Relaxed point defects in GaN5O14 (C2)

Each is one defect in a periodic cell, named by the atoms that it adds and removes. Nearby atoms may have rearranged, and its site needn't be the most stable one. Unless it was free, the lattice is the bulk crystal's, which may come from another functional.

Si in place of one N atom (Ga4N19O56Si, charge -1), loosely relaxed in r2SCAN+rVV10:
80
Lattice="-6.0019 -5.7261 6.4235 6.0019 -5.7261 -6.4235 7.0355 -5.7261 6.5925" pbc="T T T"
O 5.795 -6.055 -3.019
N 6.429 -6.64 -2.051
O 5.696 -7.448 -1.37
O 5.396 -10.13 -0.958
O 1.62 -6.363 -1
O 8.157 -9.286 -0.907
O 2.883 -8.097 -0.525
N 1.963 -1.774 -0.286
N 1.958 -7.378 -0.221
O 9.397 -10.914 -0.086
N 8.416 -10.216 -0.014
N 4.575 -10.147 0.048
Ga 6.491 -8.672 -0.026
Ga 0.065 -5.756 0.023
O 3.637 -10.892 0.135
N 4.685 -4.502 0.288
O 3.75 -5.247 0.431
O 1.204 -1.855 0.729
O 1.237 -7.488 0.809
O 7.537 -10.281 0.909
O 4.879 -9.252 0.946
O 0.682 -10.558 1.132
O 11.463 -12.274 1.179
O 7.444 -7.537 1.161
O 1.057 -4.753 1.294
O 5.57 -6.681 1.945
O -0.848 -3.858 1.93
O 5.551 -12.362 1.963
N 6.765 -6.894 2.117
N 0.364 -3.997 2.136
N 6.742 -12.526 2.2
Si 0.05 -10.164 2.532
O -1.365 -9.559 2.681
O 3.066 -10.468 2.908
N 2.622 -9.364 3.082
O 3.143 -8.284 3.103
O 7.428 -6.543 3.092
O 0.997 -3.478 3.05
O 7.332 -12.083 3.197
N 9.677 -12.13 3.245
O 9.841 -10.991 3.172
O 9.93 -13.256 3.264
O 1.174 -9.298 3.393
O 3.712 -4.815 3.442
O 3.706 -14.009 3.475
O 6.117 -9.365 3.537
O -0.251 -6.412 3.481
N 3.925 -3.686 3.458
N 6.728 -9.749 4.514
N 0.335 -6.815 4.478
O 7.951 -15.36 4.552
O 1.597 -12.173 4.618
O 7.926 -9.529 4.761
O 1.5 -6.563 4.787
O -0.382 -7.583 5.306
O -4.41 -6.569 5.283
O 6.046 -10.466 5.419
O 6.056 -13.225 5.719
O 2.211 -9.388 5.747
O 5.922 -7.512 5.731
O -0.454 -10.312 5.767
O -3.067 -8.182 5.928
Ga 0.575 -8.639 6.548
Ga 7.065 -5.964 6.496
N 5.276 -13.193 6.718
O 3.366 -11.025 6.666
N 2.437 -10.253 6.699
N 5.148 -7.489 6.76
O 4.321 -13.919 6.88
O 4.232 -8.246 6.943
O -1.079 -9.231 7.526
O 5.585 -12.266 7.599
O 1.581 -10.195 7.649
O 1.487 -7.486 7.777
O 4.007 -13.51 9.682
N 3.986 -12.374 9.711
O 4.084 -11.238 9.719
O 0.082 -9.259 9.923
N 0.748 -9.813 10.839
O 0.081 -10.585 11.638

Si in place of one N atom (Ga4N19O56Si, atomic moments summing to 0.8 μB), loosely relaxed in r2SCAN+rVV10:
80
Lattice="-6.0019 -5.7261 6.4235 6.0019 -5.7261 -6.4235 7.0355 -5.7261 6.5925" pbc="T T T"
O 5.963 -6.057 -3.061
N 6.559 -6.649 -2.03
O 5.788 -7.431 -1.408
O 5.401 -10.108 -0.968
O 1.609 -6.337 -1.034
O 8.186 -9.287 -0.871
O 2.915 -8.055 -0.633
N 2.003 -7.344 -0.274
O 9.386 -10.945 -0.053
N 8.42 -10.229 0.01
N 4.548 -10.119 0.011
Ga 6.505 -8.7 0.023
O 3.597 -10.851 0.063
Ga 0.095 -5.738 0.052
N 4.671 -4.525 0.245
O 3.727 -5.257 0.375
O 1.345 -7.452 0.798
O 1.186 -1.752 0.763
O 7.521 -10.293 0.924
O 4.836 -9.236 0.928
O 0.533 -10.454 1.077
O 11.45 -12.286 1.205
O 7.419 -7.525 1.184
O 1.089 -4.715 1.308
O 5.519 -6.683 1.933
O 5.51 -12.377 1.966
O -0.83 -3.86 1.962
N 6.711 -6.886 2.131
N 6.7 -12.548 2.163
N 0.385 -3.973 2.154
Si 0.254 -10.223 2.61
O -1.216 -9.514 2.76
O 3.201 -10.525 2.868
N 9.399 -12.241 3.145
O 9.645 -11.117 3.067
N 2.83 -9.418 3.135
O 7.356 -6.531 3.114
O 1.018 -3.444 3.063
O 9.637 -13.367 3.188
O 7.296 -12.108 3.181
O 3.355 -8.361 3.252
O 3.635 -14.016 3.395
O 1.316 -9.294 3.419
O 3.657 -4.826 3.402
N 3.829 -3.694 3.401
O 6.084 -9.41 3.541
O -0.224 -6.393 3.487
N 6.722 -9.754 4.518
N 0.359 -6.837 4.466
O 7.896 -15.354 4.571
O 1.715 -12.177 4.659
O 7.917 -9.502 4.744
O 1.517 -6.594 4.808
O -0.359 -7.666 5.242
O -4.445 -6.538 5.278
O 6.061 -10.469 5.447
O -0.454 -10.341 5.726
O 5.882 -7.527 5.748
O 6.093 -13.248 5.766
O 2.245 -9.465 5.78
O -3.09 -8.125 5.97
N -4.061 -7.438 6.161
Ga 6.994 -5.958 6.441
Ga 0.589 -8.698 6.513
N 5.352 -13.234 6.789
O 3.384 -11.053 6.8
N 2.455 -10.283 6.777
N 5.127 -7.505 6.793
O 4.436 -14.005 7.004
O 4.219 -8.27 6.985
O -1.08 -9.267 7.486
O 5.648 -12.283 7.647
O 1.572 -10.179 7.701
O 1.447 -7.475 7.739
O 3.928 -13.416 9.668
N 3.931 -12.281 9.693
O 4.006 -11.147 9.702
O 0.042 -9.23 9.921
N 0.692 -9.795 10.828
O 0.012 -10.585 11.611

Si in place of one N atom (Ga4N19O56Si, charge +2, atomic moments summing to 0.9 μB), loosely relaxed in r2SCAN+rVV10:
80
Lattice="-6.0019 -5.7261 6.4235 6.0019 -5.7261 -6.4235 7.0355 -5.7261 6.5925" pbc="T T T"
O 3.153 -5.521 -3.372
O 5.667 -6.425 -2.944
N 6.333 -6.82 -1.996
O 5.645 -7.457 -1.032
O 1.641 -6.43 -1.001
O 8.202 -9.395 -0.862
O 5.452 -10.251 -0.749
O 2.912 -8.168 -0.552
N 2.032 -7.413 -0.237
Ga 6.556 -8.708 0.016
O 9.392 -10.99 0.108
N 8.465 -10.222 0.122
N 4.633 -10.192 0.234
Ga 0.155 -5.955 0.249
N 4.676 -4.462 0.224
O 3.674 -10.905 0.383
O 3.713 -5.179 0.357
O 1.36 -7.49 0.87
O 7.622 -10.115 1.084
O 4.94 -9.244 1.095
O 1.827 -1.715 1.153
O 1.024 -4.658 1.294
O 1.081 -10.589 1.359
O -0.869 -9.652 1.396
O 7.478 -7.495 1.457
O 5.657 -12.331 2.037
N 0.275 -9.788 1.987
O -0.907 -3.793 1.963
O 5.65 -6.446 2.082
N 6.866 -12.482 2.217
N 6.797 -6.777 2.228
N 0.28 -3.946 2.185
O 0.587 -9.227 3.008
O 7.519 -12.008 3.145
O 0.919 -3.496 3.137
O 10.04 -13.512 3.164
N 10.101 -12.38 3.198
O 3.338 -10.482 3.204
N 3.323 -9.348 3.184
O 3.329 -8.212 3.151
O 3.384 -4.864 3.205
O 7.431 -6.323 3.325
N 3.44 -3.736 3.315
O 3.582 -14.065 3.414
O -2.977 -6.206 3.392
O 6.257 -9.292 3.517
O -0.633 -6.449 3.539
O 8.724 -8.684 3.703
N 0.13 -6.834 4.449
O 1.344 -6.621 4.404
N 6.774 -9.729 4.497
O 1.544 -12.399 4.582
O 8.172 -9.454 4.763
O 7.703 -15.638 5.196
O 5.511 -7.275 5.226
O 6.284 -10.396 5.407
O -0.41 -7.451 5.448
O 2.116 -9.198 5.454
O -4.795 -6.806 5.501
O -0.546 -10.176 5.644
O 6.047 -13.095 5.804
O -2.941 -8.003 5.832
O 3.425 -10.881 6.001
N 2.487 -10.173 6.259
N -3.862 -7.493 6.428
N 5.156 -7.44 6.405
Ga 6.752 -16.715 6.557
Ga 0.596 -8.637 6.601
N 5.157 -12.988 6.739
O 4.148 -13.638 6.8
O 4.352 -8.246 6.819
O 1.749 -10.261 7.302
O 5.74 -6.639 7.329
O 5.475 -12.087 7.63
O -0.991 -9.31 7.578
O 1.561 -7.486 7.766
O 0.568 -9.079 9.916
Si 2.813 -12.76 10.49
N 0.6 -9.686 10.95
O -0.44 -10.207 11.515

Si in place of one N atom (Ga4N19O56Si, charge +1), loosely relaxed in r2SCAN+rVV10:
80
Lattice="-6.0019 -5.7261 6.4235 6.0019 -5.7261 -6.4235 7.0355 -5.7261 6.5925" pbc="T T T"
O 3.107 -7.651 -3.054
N 3.312 -6.519 -3.067
O 3.058 -5.399 -3.116
O 5.425 -6.305 -2.868
N 6.087 -6.897 -1.983
O 7.287 -6.733 -1.834
O 5.41 -7.698 -1.202
O 8.025 -9.359 -0.938
O 1.453 -6.572 -0.814
O 5.286 -10.418 -0.73
O 9.35 -10.94 -0.157
O 2.71 -8.232 -0.146
N 1.702 -7.579 -0.118
N 8.375 -10.245 -0.027
Ga 6.41 -8.796 0.033
Ga 0.076 -0.176 0.07
N 4.512 -10.32 0.293
N 4.545 -4.506 0.34
O 3.504 -5.1 0.426
O 3.557 -11.018 0.505
O 0.686 -7.895 0.708
O 1.351 -1.759 0.718
O 7.575 -10.275 0.969
O 4.867 -9.346 1.101
O 11.484 -12.237 1.194
O 7.341 -7.527 1.176
O -0.726 -3.832 1.184
O 0.679 -10.501 1.384
O 0.941 -5.176 1.432
Si 0.846 -9.072 1.946
O 5.467 -6.622 1.902
N 0.282 -4.159 1.906
N 6.662 -6.824 2.036
O 5.656 -12.385 2.057
N 6.85 -12.545 2.299
O -0.522 -8.59 2.844
O 2.123 -8.492 2.756
O 0.604 -3.597 2.932
O 7.315 -6.345 3.005
O -0.213 -7.207 3.148
O 7.488 -12.063 3.222
O 3.287 -10.424 3.214
N 3.344 -9.238 3.303
O 6.9 -9.066 3.439
O 3.686 -4.785 3.506
N 3.859 -3.654 3.538
O 3.701 -13.973 3.572
O 4.118 -8.448 3.739
N 6.853 -9.685 4.468
N 0.302 -7.114 4.496
O 1.149 -6.283 4.624
O 7.992 -15.239 4.661
O 5.798 -10.287 4.905
O 7.876 -9.843 5.257
O -0.259 -7.844 5.316
O -4.429 -6.396 5.291
O 6.146 -16.153 5.432
O 5.844 -12.906 5.458
O 1.983 -9.334 5.556
O 5.983 -7.411 5.723
O -3.016 -8.019 5.75
O -0.55 -10.422 5.899
O 3.342 -11.015 5.996
N -3.976 -7.357 6.066
N 2.444 -10.286 6.311
Ga 6.798 -11.12 6.411
N 5.153 -13.031 6.51
O 4.326 -13.897 6.705
N 5.153 -7.391 6.698
O 4.179 -8.09 6.799
Ga 0.599 -8.849 6.905
O 5.418 -12.12 7.422
O 1.812 -10.359 7.447
O -1.142 -9.261 7.623
O 1.566 -7.594 7.879
O 3.552 -13.451 9.416
N 3.375 -12.312 9.434
O 3.711 -11.208 9.449
O 0.116 -9.307 9.993
N 0.789 -9.733 10.961

Si in place of one N atom (Ga4N19O56Si, charge +3), loosely relaxed in r2SCAN+rVV10:
80
Lattice="-6.0019 -5.7261 6.4235 6.0019 -5.7261 -6.4235 7.0355 -5.7261 6.5925" pbc="T T T"
O 5.407 -6.132 -2.914
N 6.236 -6.71 -2.022
O 5.648 -7.508 -1.275
O 1.653 -6.44 -0.995
O 8.103 -9.305 -0.931
O 5.327 -10.165 -0.775
O 2.981 -8.087 -0.395
O 9.409 -10.942 -0.234
N 2.014 -7.406 -0.173
N 8.447 -10.24 -0.067
Ga 0.075 -5.92 0.033
Ga 6.518 -8.773 0.117
N 4.557 -10.186 0.26
O 3.618 -10.911 0.422
N 4.583 -4.484 0.384
O 1.288 -2.059 0.546
O 3.634 -5.199 0.559
O 1.24 -7.515 0.839
O 7.652 -10.301 0.938
O 4.927 -9.287 1.152
O 7.418 -7.48 1.188
O 0.75 -10.88 1.279
O 0.927 -4.81 1.353
O 5.512 -6.672 1.936
O -0.955 -3.799 1.855
O 5.545 -12.388 2.101
N 6.721 -6.827 2.111
N 0.24 -3.986 2.097
N 6.742 -12.58 2.243
Si 0.019 -10.541 2.602
O -0.998 -9.25 2.794
O 9.749 -11.18 3.034
O 0.857 -3.43 3.008
O 9.707 -13.432 3.143
N 9.5 -12.303 3.104
O 7.354 -6.404 3.071
O 7.395 -12.119 3.213
O 3.585 -13.966 3.425
O 3.65 -10.448 3.371
N 3.734 -9.315 3.412
O 3.538 -4.782 3.356
N 3.564 -3.648 3.387
O 6.244 -9.357 3.536
O 0.37 -9.194 3.502
O 3.724 -8.181 3.473
O -0.417 -6.367 3.591
O 1.412 -12.144 4.4
N 6.883 -9.769 4.506
N 0.266 -6.778 4.523
O 1.491 -6.63 4.606
O 8.09 -15.325 4.676
O 8.088 -9.578 4.66
O -4.289 -6.568 5.237
O 6.212 -10.431 5.415
O 2.033 -9.351 5.469
O -0.361 -7.391 5.494
O 5.91 -7.504 5.589
O 5.995 -13.2 5.726
O -0.611 -10.28 5.81
O -2.925 -8.215 5.756
N -3.919 -7.578 6
O 3.38 -10.958 6.163
N 2.436 -10.235 6.361
Ga 7.159 -6.131 6.433
Ga 0.515 -8.719 6.593
N 5.111 -7.46 6.602
N 5.219 -13.197 6.739
O 4.104 -8.113 6.697
O 4.301 -13.96 6.914
O 1.721 -10.227 7.422
O 5.504 -6.627 7.521
O 5.52 -12.256 7.608
O -1.091 -9.251 7.639
O 1.438 -7.549 7.812
O 3.904 -13.342 9.579
N 3.938 -12.209 9.606
O 3.989 -11.075 9.623
O 0.229 -9.308 10.015
N 0.88 -9.787 10.943
O 0.225 -10.52 11.801
